Relaxed structures: P3121 Te(10-10) on Fm-3m BaS(100)

3 cells of Te(10-10) on 4 of BaS(100), with [1-210] along [011]; the film is strained by +1.2% and +1.1% in the plane and −1.5% along its normal. The learned potential PET-MAD placed the film on the substrate, for up to three pairs of terminations. DFT then relaxed up to 6 Å on each side of the interface, with the rest of the substrate held and the rest of the film rigid, and the same atoms of each slab alone.

The interface (Ba24S24Te54), relaxed in r2SCAN+rVV10:
102
Lattice="4.517 0 0 0 18.068 0 0 0 53.76" pbc="T T F"
S 0.002 0.002 6.912
Ba 2.262 2.259 6.906
S 0.002 4.519 6.912
Ba 2.262 6.776 6.906
S 0.002 9.036 6.912
Ba 2.262 11.293 6.906
S 0.002 13.553 6.912
Ba 2.262 15.81 6.906
Ba 0.004 0.004 10.046
S 2.26 2.264 10.037
Ba 0.004 4.521 10.046
S 2.26 6.781 10.037
Ba 0.004 9.038 10.046
S 2.26 11.298 10.037
Ba 0.004 13.555 10.046
S 2.26 15.815 10.037
S 0 0 13.254
Ba 2.259 2.259 13.254
S 0 4.517 13.254
Ba 2.259 6.776 13.254
S 0 9.034 13.254
Ba 2.259 11.293 13.254
S 0 13.551 13.254
Ba 2.259 15.81 13.254
Ba 0 0 16.448
S 2.259 2.259 16.448
Ba 0 4.517 16.448
S 2.259 6.776 16.448
Ba 0 9.034 16.448
S 2.259 11.293 16.448
Ba 0 13.551 16.448
S 2.259 15.81 16.448
Ba 2.266 2.254 19.621
Ba 2.264 6.784 19.615
Ba 2.252 11.289 19.639
S 0.006 0 19.717
S 0.011 4.507 19.662
S 0.001 9.033 19.659
S 4.516 13.559 19.662
Ba 2.258 15.806 19.665
S 2.304 2.323 22.728
S 2.33 6.751 22.706
Ba 0.049 4.591 22.839
Ba 4.485 9.083 22.846
S 2.245 11.27 22.756
Ba 4.475 13.492 22.828
S 2.259 15.821 22.823
Ba 0.026 18.006 22.924
Te 1.989 1.775 25.549
Te 1.875 7.882 25.708
Te 1.982 14.035 25.727
Te 0.344 3.875 26.565
Te 0.3 9.997 26.748
Te 0.26 16.091 26.711
Te 2.103 5.829 27.673
Te 2.04 12.013 27.715
Te 2.08 17.972 27.785
Te 4.33 1.82 29.544
Te 4.291 7.849 29.529
Te 4.33 13.895 29.544
Te 2.553 3.827 30.55
Te 2.553 9.85 30.55
Te 2.553 15.873 30.55
Te 4.323 5.827 31.552
Te 4.323 11.85 31.552
Te 4.323 17.873 31.552
Te 2.059 1.821 33.338
Te 2.059 7.843 33.338
Te 2.059 13.866 33.338
Te 0.294 3.827 34.362
Te 0.294 9.85 34.362
Te 0.294 15.873 34.362
Te 2.065 5.827 35.364
Te 2.065 11.85 35.364
Te 2.065 17.873 35.364
Te 4.317 1.821 37.15
Te 4.317 7.843 37.15
Te 4.317 13.866 37.15
Te 2.553 3.827 38.175
Te 2.553 9.85 38.175
Te 2.553 15.873 38.175
Te 4.323 5.827 39.176
Te 4.323 11.85 39.176
Te 4.323 17.873 39.176
Te 2.059 1.821 40.962
Te 2.059 7.843 40.962
Te 2.059 13.866 40.962
Te 0.294 3.827 41.987
Te 0.294 9.85 41.987
Te 0.294 15.873 41.987
Te 2.054 5.832 42.968
Te 2.054 11.854 42.968
Te 2.054 17.877 42.968
Te 4.313 1.851 44.819
Te 4.313 7.873 44.819
Te 4.313 13.896 44.819
Te 2.576 3.839 45.926
Te 2.576 9.862 45.926
Te 2.576 15.884 45.926
Te 4.24 5.869 46.815
Te 4.24 11.892 46.815
Te 4.24 17.915 46.815

The strained slab of P3121 Te(10-10) alone (Te54), relaxed in r2SCAN+rVV10:
54
Lattice="4.517 0 0 0 18.068 0 0 0 34.56" pbc="T T F"
Te 2.006 1.831 6.753
Te 2.006 7.853 6.754
Te 2.005 13.877 6.755
Te 0.321 3.852 7.682
Te 0.321 9.874 7.682
Te 0.321 15.899 7.682
Te 2.073 5.857 8.73
Te 2.073 11.879 8.73
Te 2.073 17.903 8.729
Te 4.33 1.865 10.556
Te 4.33 7.888 10.556
Te 4.33 13.91 10.556
Te 2.573 3.867 11.566
Te 2.573 9.89 11.566
Te 2.573 15.913 11.566
Te 4.343 5.867 12.567
Te 4.343 11.89 12.567
Te 4.343 17.913 12.567
Te 2.078 1.861 14.353
Te 2.078 7.883 14.353
Te 2.078 13.906 14.353
Te 0.314 3.867 15.378
Te 0.314 9.89 15.378
Te 0.314 15.913 15.378
Te 2.085 5.867 16.379
Te 2.085 11.89 16.379
Te 2.085 17.913 16.379
Te 4.337 1.861 18.165
Te 4.337 7.883 18.165
Te 4.337 13.906 18.165
Te 2.573 3.867 19.19
Te 2.573 9.89 19.19
Te 2.573 15.913 19.19
Te 4.343 5.867 20.191
Te 4.343 11.89 20.191
Te 4.343 17.913 20.191
Te 2.078 1.861 21.977
Te 2.078 7.883 21.977
Te 2.078 13.906 21.977
Te 0.314 3.867 23.002
Te 0.314 9.89 23.002
Te 0.314 15.913 23.002
Te 2.074 5.872 23.983
Te 2.074 11.894 23.983
Te 2.074 17.917 23.983
Te 4.333 1.891 25.834
Te 4.333 7.913 25.834
Te 4.333 13.936 25.834
Te 2.596 3.879 26.941
Te 2.596 9.902 26.941
Te 2.596 15.924 26.941
Te 4.259 5.909 27.831
Te 4.259 11.932 27.831
Te 4.259 17.954 27.831
